Relaxed structures: P21/c HfO2(10-1) on P3121 Se(10-10)

2 cells of HfO2(10-1) on 3 of Se(10-10), with [010] along [0001]; the film is strained by −2.7% and −3.5% in the plane and +3.8% along its normal. The learned potential PET-MAD placed the film on the substrate, for up to three pairs of terminations. DFT then relaxed up to 6 Å on each side of the interface, with the rest of the substrate held and the rest of the film rigid, and the same atoms of each slab alone.

The interface (40 Hf, 80 O and 54 Se atoms), relaxed in r2SCAN+rVV10:
174
Lattice="0 5.0312 0 -12.9359 0 0 0 0 56" pbc="T T F"
Se -10.334 4.926 6.574
Se -6.022 4.926 6.574
Se -1.71 4.926 6.574
Se -11.751 1.598 7.353
Se -7.439 1.598 7.353
Se -3.127 1.598 7.353
Se -10.316 3.26 8.269
Se -6.005 3.26 8.269
Se -1.692 3.26 8.269
Se -12.48 5.018 10.453
Se -8.168 5.018 10.453
Se -3.856 5.018 10.453
Se -9.606 1.677 11.298
Se -5.294 1.677 11.298
Se -0.982 1.677 11.298
Se -12.445 3.354 12.149
Se -8.133 3.354 12.149
Se -3.821 3.354 12.149
Se -10.289 0 14.181
Se -5.977 0 14.181
Se -1.665 0 14.181
Se -11.762 1.677 15.032
Se -7.45 1.677 15.032
Se -3.138 1.677 15.032
Se -10.289 3.354 15.883
Se -5.977 3.354 15.883
Se -1.665 3.354 15.883
Se -12.445 0 17.916
Se -8.133 0 17.916
Se -3.821 0 17.916
Se -9.606 1.677 18.767
Se -5.294 1.677 18.767
Se -0.982 1.677 18.767
Se -12.445 3.354 19.617
Se -8.133 3.354 19.617
Se -3.821 3.354 19.617
Se -10.289 0 21.65
Se -5.977 0 21.65
Se -1.665 0 21.65
Se -11.751 1.687 22.505
Se -7.43 1.683 22.495
Se -3.15 1.684 22.478
Se -10.321 3.376 23.367
Se -6.009 3.384 23.363
Se -1.708 3.361 23.357
Se -12.442 5.028 25.534
Se -3.603 0.28 25.644
Se -8.458 1.519 25.888
Se -4.932 2.055 26.369
Se -0.834 1.693 26.642
Se -7.228 4.833 26.963
Se -12.126 3.361 27.125
Se -3.558 3.689 27.423
Se -8.723 3.012 27.709
O -9.618 1.173 28.824
O -3.066 1.326 28.885
Hf -7.71 0.86 29.673
Hf -1.259 0.907 29.687
O -12.335 1.949 29.77
O -5.872 1.917 29.765
O -6.205 4.507 30.048
O -12.669 4.53 30.069
Hf -10.901 0.575 30.243
Hf -4.405 0.57 30.192
O -9.025 4.618 30.604
O -2.54 4.618 30.595
O -7.991 2.182 31.128
O -1.506 2.179 31.158
Hf -6.079 3.016 31.533
Hf -12.548 3.033 31.559
O -4.164 1.95 31.732
O -10.637 1.96 31.751
O -11.058 4.449 32.133
O -4.593 4.448 32.11
Hf -9.181 3.433 32.261
Hf -2.727 3.439 32.256
O -7.332 4.177 32.729
O -0.872 4.184 32.735
O -6.268 1.647 33.125
O -12.733 1.651 33.136
Hf -10.895 0.926 33.716
Hf -4.431 0.927 33.704
O -8.983 1.944 33.843
O -2.519 1.948 33.839
O -2.949 4.497 34.149
O -9.409 4.495 34.153
Hf -7.509 0.497 34.272
Hf -1.046 0.501 34.274
O -12.124 4.852 34.888
O -5.656 4.852 34.888
O -11.086 2.331 35.171
O -4.618 2.331 35.171
Hf -9.21 3.003 35.752
Hf -2.742 3.003 35.752
O -7.301 1.981 35.896
O -0.833 1.981 35.896
O -7.761 4.463 36.206
O -1.292 4.463 36.206
Hf -12.319 3.442 36.351
Hf -5.851 3.442 36.351
O -10.442 4.112 36.933
O -3.974 4.112 36.933
O -9.404 1.594 37.217
O -2.936 1.594 37.217
Hf -7.53 0.928 37.802
Hf -1.062 0.928 37.802
O -12.09 1.948 37.948
O -5.622 1.948 37.948
O -12.543 4.498 38.253
O -6.076 4.498 38.253
Hf -10.635 0.486 38.398
Hf -4.167 0.486 38.398
O -8.761 4.852 38.986
O -2.293 4.852 38.986
O -7.723 2.331 39.27
O -1.255 2.331 39.27
Hf -12.315 3.003 39.851
Hf -5.847 3.003 39.851
O -10.405 1.981 39.995
O -3.937 1.981 39.995
O -10.865 4.463 40.304
O -4.397 4.463 40.304
Hf -8.956 3.442 40.449
Hf -2.488 3.442 40.449
O -7.079 4.112 41.031
O -0.611 4.112 41.031
O -12.509 1.594 41.315
O -6.041 1.594 41.315
Hf -10.634 0.928 41.9
Hf -4.166 0.928 41.9
O -8.727 1.948 42.047
O -2.259 1.948 42.047
O -9.18 4.498 42.351
O -2.712 4.498 42.351
Hf -7.272 0.486 42.497
Hf -0.804 0.486 42.497
O -11.865 4.852 43.084
O -5.397 4.852 43.084
O -10.827 2.331 43.368
O -4.359 2.331 43.368
Hf -8.981 3.018 43.985
Hf -2.513 3.018 43.985
O -7.079 1.976 44.102
O -0.611 1.976 44.102
O -7.492 4.458 44.403
O -1.024 4.458 44.403
Hf -12.052 3.441 44.556
Hf -5.584 3.441 44.556
O -10.231 4.189 45.111
O -3.763 4.189 45.111
O -9.148 1.694 45.558
O -2.68 1.694 45.558
Hf -7.287 0.916 45.969
Hf -0.819 0.916 45.969
O -11.885 1.946 46.135
O -5.418 1.946 46.135
O -12.317 4.47 46.541
O -5.85 4.47 46.541
Hf -10.416 0.52 46.737
Hf -3.948 0.52 46.737
O -8.517 4.667 47.046
O -2.049 4.667 47.046
O -7.445 2.036 47.65
O -0.977 2.036 47.65
Hf -12.091 3.1 48.086
Hf -5.623 3.1 48.086
O -10.333 1.965 48.278
O -3.865 1.965 48.278
Hf -8.745 3.36 48.471
Hf -2.277 3.36 48.471
O -10.589 4.423 48.507
O -4.121 4.423 48.507
O -7.023 3.744 49.394
O -0.555 3.744 49.394

The strained slab of P21/c HfO2(10-1) alone (40 Hf and 80 O atoms), relaxed in r2SCAN+rVV10:
120
Lattice="0 5.0312 0 -12.9359 0 0 0 0 33.6" pbc="T T F"
O -9.464 1.23 6.529
O -2.996 1.23 6.529
Hf -7.738 0.85 7.444
Hf -1.27 0.85 7.444
O -12.363 1.909 7.43
O -5.895 1.909 7.43
O -12.617 4.484 7.653
O -6.149 4.484 7.653
Hf -10.854 0.59 7.84
Hf -4.386 0.59 7.84
O -9.027 4.572 8.295
O -2.559 4.572 8.295
O -7.973 2.149 8.88
O -1.505 2.149 8.88
Hf -12.535 3.034 9.193
Hf -6.067 3.034 9.193
O -10.632 1.958 9.389
O -4.164 1.958 9.389
O -11.066 4.459 9.793
O -4.598 4.459 9.793
Hf -9.197 3.432 9.958
Hf -2.729 3.432 9.958
O -7.332 4.208 10.373
O -0.864 4.208 10.373
O -12.72 1.672 10.815
O -6.253 1.672 10.815
Hf -10.899 0.927 11.376
Hf -4.431 0.927 11.376
O -8.986 1.942 11.521
O -2.518 1.941 11.521
O -9.405 4.494 11.825
O -2.937 4.494 11.825
Hf -7.501 0.503 11.94
Hf -1.033 0.503 11.94
O -12.119 4.852 12.562
O -5.651 4.852 12.562
O -11.082 2.332 12.845
O -4.614 2.332 12.845
Hf -9.205 3.003 13.427
Hf -2.737 3.003 13.427
O -7.296 1.981 13.57
O -0.828 1.981 13.57
O -7.756 4.464 13.88
O -1.288 4.464 13.88
Hf -12.314 3.443 14.025
Hf -5.846 3.443 14.025
O -10.438 4.113 14.607
O -3.969 4.113 14.607
O -9.399 1.594 14.891
O -2.931 1.594 14.891
Hf -7.525 0.928 15.476
Hf -1.057 0.928 15.476
O -12.086 1.949 15.622
O -5.618 1.949 15.622
O -12.539 4.498 15.927
O -6.071 4.498 15.927
Hf -10.631 0.486 16.073
Hf -4.163 0.486 16.073
O -8.756 4.852 16.66
O -2.288 4.852 16.66
O -7.718 2.332 16.944
O -1.25 2.332 16.944
Hf -12.31 3.003 17.525
Hf -5.842 3.003 17.525
O -10.401 1.981 17.669
O -3.933 1.981 17.669
O -10.86 4.464 17.978
O -4.392 4.464 17.978
Hf -8.951 3.443 18.123
Hf -2.483 3.443 18.123
O -7.074 4.113 18.705
O -0.606 4.113 18.705
O -12.504 1.594 18.989
O -6.036 1.594 18.989
Hf -10.63 0.928 19.574
Hf -4.162 0.928 19.574
O -8.722 1.949 19.721
O -2.254 1.949 19.721
O -9.175 4.498 20.025
O -2.708 4.498 20.025
Hf -7.267 0.486 20.171
Hf -0.799 0.486 20.171
O -11.861 4.852 20.758
O -5.393 4.852 20.758
O -10.823 2.332 21.042
O -4.355 2.332 21.042
Hf -8.976 3.018 21.659
Hf -2.508 3.018 21.659
O -7.074 1.976 21.776
O -0.606 1.976 21.776
O -7.488 4.458 22.076
O -1.02 4.458 22.076
Hf -12.047 3.442 22.23
Hf -5.579 3.442 22.23
O -10.226 4.189 22.785
O -3.758 4.189 22.785
O -9.143 1.694 23.232
O -2.675 1.694 23.232
Hf -7.282 0.917 23.643
Hf -0.814 0.917 23.643
O -11.881 1.946 23.809
O -5.413 1.946 23.809
O -12.313 4.471 24.215
O -5.845 4.471 24.215
Hf -10.411 0.521 24.411
Hf -3.943 0.521 24.411
O -8.512 4.667 24.721
O -2.045 4.667 24.721
O -7.44 2.036 25.323
O -0.973 2.036 25.323
Hf -12.087 3.101 25.76
Hf -5.619 3.101 25.76
O -10.329 1.965 25.952
O -3.861 1.965 25.952
Hf -8.74 3.36 26.145
Hf -2.272 3.36 26.145
O -10.584 4.424 26.181
O -4.116 4.424 26.181
O -7.018 3.744 27.068
O -0.55 3.744 27.068
